Relaxed structures: Re(0001) on Mo2N(100) (anti-anatase structure)

The metal film is strained to fit the substrate, and the learned potential PET-MAD placed it. DFT then relaxed the substrate's upper half and the film's two nearest planes, with the rest of the film rigid.

The substrate's slab alone (64 Mo and 32 N atoms), relaxed in r2SCAN+rVV10:
96
Lattice="8.4955 7.9034 0 -8.4955 7.9034 0 0 0 26.5479" pbc="T T F"
N -2.124 2.104 5.5
N 2.123 2.104 5.5
N -4.247 7.781 5.5
N 0.001 7.781 5.5
N 4.248 7.781 5.5
N -2.124 10.008 5.5
N 2.123 10.008 5.5
N 0.001 15.684 5.5
Mo 0 1.969 5.732
Mo -2.123 4.14 5.71
Mo 2.125 4.14 5.71
Mo -4.247 5.746 5.711
Mo 0.001 5.746 5.711
Mo 4.249 5.746 5.711
Mo -6.37 7.918 5.732
Mo -2.123 7.918 5.732
Mo 2.125 7.918 5.732
Mo 6.373 7.918 5.732
Mo -4.248 9.873 5.732
Mo 0 9.873 5.732
Mo 4.248 9.873 5.732
Mo -2.123 12.043 5.71
Mo 2.125 12.043 5.71
Mo 0.001 13.65 5.711
Mo 0 0.11 7.729
Mo 0 3.841 7.729
N -2.124 3.952 7.729
N 2.124 3.952 7.729
N -4.248 5.928 7.729
N 0 5.928 7.729
N 4.248 5.928 7.729
Mo -6.372 6.038 7.729
Mo -2.124 6.038 7.729
Mo 2.124 6.038 7.729
Mo 6.372 6.038 7.729
Mo -4.248 8.014 7.729
Mo 0 8.014 7.729
Mo 4.248 8.014 7.729
Mo -6.372 9.769 7.729
Mo -2.124 9.769 7.729
Mo 2.124 9.769 7.729
Mo 6.372 9.769 7.729
Mo -4.248 11.745 7.729
Mo 0 11.745 7.729
Mo 4.248 11.745 7.729
N -2.124 11.855 7.729
N 2.124 11.855 7.729
N 0 13.831 7.729
Mo -6.382 7.698 9.85
Mo -2.134 7.698 9.85
Mo 2.114 7.698 9.85
Mo 6.361 7.698 9.85
N -0.019 0.02 9.884
Mo 0.011 2.176 9.853
Mo -2.126 4.045 9.922
Mo 2.122 4.045 9.922
Mo -4.245 5.83 9.921
Mo 0.002 5.83 9.921
Mo 4.25 5.83 9.921
N -4.267 7.924 9.884
N -0.019 7.924 9.884
N 4.229 7.924 9.884
N -6.352 9.854 9.88
N -2.104 9.854 9.88
N 2.143 9.854 9.88
N 6.391 9.854 9.88
Mo -4.237 10.079 9.853
Mo 0.011 10.079 9.853
Mo 4.258 10.079 9.853
Mo -2.126 11.949 9.922
Mo 2.122 11.949 9.922
Mo 0.002 13.734 9.921
Mo 0.002 0.209 11.887
Mo -4.244 3.963 11.904
Mo 0.004 3.963 11.904
Mo 4.251 3.963 11.904
Mo -2.127 5.926 11.904
Mo 2.12 5.926 11.904
Mo 6.368 5.926 11.904
Mo -4.246 8.113 11.887
Mo 0.002 8.113 11.887
Mo 4.249 8.113 11.887
Mo -6.374 9.687 11.881
Mo -2.126 9.687 11.881
Mo 2.122 9.687 11.881
Mo 6.369 9.687 11.881
Mo 0.004 11.866 11.904
Mo 2.12 13.829 11.904
N -2.12 3.824 12.132
N 2.128 3.824 12.132
N -4.252 6.068 12.126
N -0.004 6.068 12.126
N 4.244 6.068 12.126
N -2.12 11.727 12.132
N 2.128 11.727 12.132
N -0.004 13.972 12.126

The strained film alone (80 Re atoms), relaxed in r2SCAN+rVV10:
80
Lattice="8.4955 7.9034 0 -8.4955 7.9034 0 0 0 26.5479" pbc="T T F"
Re -0.104 1.996 14.49
Re -2.653 2.787 14.49
Re 2.02 3.972 14.49
Re -0.529 4.763 14.49
Re -3.077 5.553 14.49
Re 4.144 5.948 14.49
Re -5.626 6.343 14.49
Re 1.595 6.738 14.49
Re -0.953 7.529 14.49
Re 6.268 7.924 14.49
Re -3.502 8.319 14.49
Re 3.719 8.714 14.49
Re -6.051 9.109 14.49
Re 1.17 9.505 14.49
Re -1.378 10.295 14.49
Re -3.927 11.085 14.49
Re 3.294 11.48 14.49
Re 0.746 12.271 14.49
Re -1.803 13.061 14.49
Re 0.321 15.037 14.49
Re -1.662 1.567 16.568
Re 0.461 3.543 16.568
Re -2.087 4.333 16.568
Re -4.636 5.124 16.568
Re 2.585 5.519 16.568
Re 0.037 6.309 16.568
Re -2.512 7.099 16.568
Re 4.709 7.495 16.568
Re -5.061 7.89 16.568
Re 2.16 8.285 16.568
Re -7.609 8.68 16.568
Re -0.388 9.075 16.568
Re -2.937 9.866 16.568
Re 4.284 10.261 16.568
Re -5.485 10.656 16.568
Re 1.736 11.051 16.568
Re -0.813 11.842 16.568
Re -3.362 12.632 16.568
Re 1.311 13.817 16.568
Re -1.238 14.608 16.568
Re -0.137 2.029 18.825
Re -2.686 2.82 18.825
Re 1.987 4.005 18.825
Re -0.562 4.795 18.825
Re -3.111 5.586 18.825
Re 4.111 5.981 18.825
Re -5.659 6.376 18.825
Re 1.562 6.771 18.825
Re -0.987 7.562 18.825
Re 6.234 7.957 18.825
Re -3.535 8.352 18.825
Re 3.686 8.747 18.825
Re -6.084 9.142 18.825
Re 1.137 9.537 18.825
Re -1.412 10.328 18.825
Re -3.96 11.118 18.825
Re 3.261 11.513 18.825
Re 0.712 12.304 18.825
Re -1.836 13.094 18.825
Re 0.288 15.07 18.825
Re 0.854 0.844 21.05
Re -1.695 1.634 21.05
Re 2.978 2.819 21.05
Re 0.429 3.61 21.05
Re -2.12 4.4 21.05
Re 5.102 4.795 21.05
Re -4.668 5.191 21.05
Re 2.553 5.586 21.05
Re 0.004 6.376 21.05
Re 7.225 6.771 21.05
Re -2.544 7.166 21.05
Re 4.677 7.562 21.05
Re -5.093 7.957 21.05
Re 2.128 8.352 21.05
Re -0.42 9.142 21.05
Re -2.969 9.933 21.05
Re 4.252 10.328 21.05
Re 1.703 11.118 21.05
Re -0.845 11.908 21.05
Re 1.279 13.884 21.05
